Relaxed surfaces of Si17Mn8Ca7O48 (P1)

Miller indices refer to the conventional cell with roughly a = 10.0 Å, b = 10.5 Å, c = 10.6 Å, alpha = 59.9°, beta = 105.0°, gamma = 97.4°. A slab's termination, or an adsorbate's site, needn't be the most stable one. Unless it was free, the lattice is the bulk crystal's, which may come from another functional.

A (010) slab (14 Ca, 16 Mn, 96 O and 34 Si atoms), relaxed in r2SCAN+U with the first 89 atoms held:
160
Lattice="9.93 0 0 2.8268 10.2361 0 0 0 33.2798" pbc="T T F"
O 2.889 3.853 11.94
O 3.889 0.79 11.967
O 6.795 1.597 11.982
O 5.248 5.904 12.025
Si 11.594 6.47 11.975
O 8.231 6.722 11.976
O 9.645 3.383 12.105
O 11.034 8.172 12.083
O 3.959 9.211 12.116
Ca 0.464 1.194 12.517
O 7.386 4.183 13.419
O 8.854 9.25 13.357
Mn 5.381 1.099 13.452
Si 3.241 3.608 13.464
Si 8.932 3.756 13.481
Mn 6.774 6.249 13.468
O 6.145 8.344 13.477
Si 4.59 8.751 13.51
Si 10.371 8.755 13.482
O 4.783 3.15 13.597
O 11.305 10.018 14.038
O 2.254 2.398 14.113
O 3.7 7.57 14.248
O 9.796 4.881 14.33
O 9.14 2.331 14.38
O 2.991 4.869 14.53
O 4.37 10.116 14.484
O 10.541 7.56 14.606
Si 2.502 1.079 15.131
Si 8.239 1.115 15.064
Si 3.878 6.145 15.126
O 4.039 0.617 15.156
O 6.7 1.546 15.158
Mn 6.084 3.662 15.208
O 5.438 5.736 15.157
Si 9.636 6.29 15.209
O 8.088 6.739 15.187
Mn 7.501 8.792 15.186
Ca 1.186 3.763 16.088
Ca 2.494 8.704 16.119
O 8.883 0.646 16.444
O 1.91 1.572 16.528
O 3.274 6.572 16.543
O 10.253 5.872 16.619
O 4.638 3.217 16.728
O 7.547 4.084 16.661
O 6.025 8.432 16.667
O 8.961 9.174 16.696
Ca 6.741 6.236 17.04
Ca 5.365 1.079 17.054
Mn 0.391 1.113 17.839
O 9.724 3.176 18.032
Si 8.186 3.648 18.044
O 2.439 4.162 18.044
Mn 1.828 6.264 18.035
O 3.832 9.284 18.042
Si 3.974 3.695 18.083
O 11.165 8.324 18.091
Si 9.618 8.741 18.078
Si 5.373 8.832 18.055
O 7.24 2.446 18.747
O 4.919 4.883 18.773
O 8.68 7.559 18.791
O 6.259 10.049 18.792
O 7.973 4.986 19.04
O 5.624 7.436 18.98
O 9.438 10.127 19.025
O 4.091 2.354 19.112
O 9.082 0.786 19.746
Si 7.465 1.108 19.732
Mn 1.17 3.744 19.707
Si 4.7 6.263 19.734
O 3.148 6.667 19.726
Si 3.206 1.127 19.812
O 1.604 1.559 19.844
O 10.421 5.724 19.807
Si 8.885 6.194 19.751
Mn 2.646 8.785 19.857
Ca 5.998 3.632 20.728
Ca 7.318 8.706 20.783
Si 10.21 1.252 21.126
O 6.848 1.505 21.127
O 5.332 5.808 21.118
O 8.238 6.615 21.133
O 4.332 8.871 21.091
O 3.865 0.686 21.176
O 9.65 2.954 21.234
O 2.575 3.993 21.267
O 11.089 8.401 21.256
O 4.554 3.402 7.514
O 7.592 4.192 7.585
O 5.9 8.22 7.608
O 9.025 9.526 7.604
Ca 5.466 1.378 7.966
Ca 6.63 6.159 8.026
Si 8.193 3.623 8.92
Si 3.928 3.88 8.87
Mn 1.76 6.322 8.871
O 11.053 8.2 8.937
Si 9.544 8.802 8.897
Si 5.358 8.937 8.894
O 3.859 9.547 8.911
O 9.707 3.103 9.014
O 2.418 4.446 8.952
Mn 0.389 1.213 9.058
O 7.21 2.334 9.496
O 8.564 7.504 9.467
O 6.346 10.176 9.513
O 4.855 5.152 9.553
O 4.184 2.499 9.859
O 7.992 4.941 9.997
O 5.444 7.69 10.072
O 9.373 9.997 10.098
Mn 2.583 8.946 10.523
O 8.974 0.673 10.641
Si 7.41 1.078 10.627
Si 3.303 1.262 10.568
O 1.743 1.662 10.556
O 10.434 5.963 10.59
Si 8.802 6.256 10.583
Mn 1.208 3.761 10.714
Si 4.613 6.396 10.676
O 2.988 6.783 10.664
Ca 7.391 8.85 11.593
Ca 5.888 3.696 11.674
Ca 1.905 6.201 21.742
O 7.445 4.05 22.474
O 4.706 3.12 22.629
Si 8.998 3.632 22.572
Si 4.674 8.545 22.584
O 8.896 9.196 22.6
Mn 5.389 1.031 22.679
Si 3.142 3.561 22.727
Mn 6.831 6.12 22.686
O 6.238 8.14 22.731
Si 10.455 8.751 22.702
O 9.873 4.964 22.906
O 3.736 7.281 23.05
O 2.36 2.312 23.52
O 10.649 7.34 23.607
O 4.452 9.805 23.638
O 11.209 9.949 23.6
O 9.138 2.465 23.724
O 2.965 4.916 23.695
Mn 6.071 3.643 24.125
Si 9.714 6.056 24.218
Mn 7.615 8.636 24.185
O 4.082 0.319 24.25
Si 2.553 0.821 24.293
O 6.697 1.73 24.28
O 5.427 5.518 24.284
Si 3.933 6.174 24.313
O 8.228 6.709 24.272
Si 8.209 1.193 24.374
O 10.168 5.162 25.438
Ca 3.109 9.304 25.498
Ca 10.514 2.908 25.574
O 3.508 7.034 25.57
O 1.83 0.995 25.704
O 8.943 1.011 25.773
